Relaxed structures: bilayer NiCl2O8

The layers stand free in vacuum.

One layer alone (2 Cl, 1 Ni and 8 O atoms), relaxed in r2SCAN+rVV10:
11
Lattice="4.7084 0 0 -2.3542 4.0776 0 0 0 29.16" pbc="T T F"
O 0 0 14.956
Cl 0 0 16.362
O 1.371 0.053 16.878
O 3.977 1.161 16.878
O 1.715 2.864 16.878
Ni 2.354 1.359 18.097
O 0.732 1.558 19.317
O -1.371 2.665 19.317
O 0.639 3.932 19.317
Cl 0 2.718 19.833
O 0 2.718 21.238
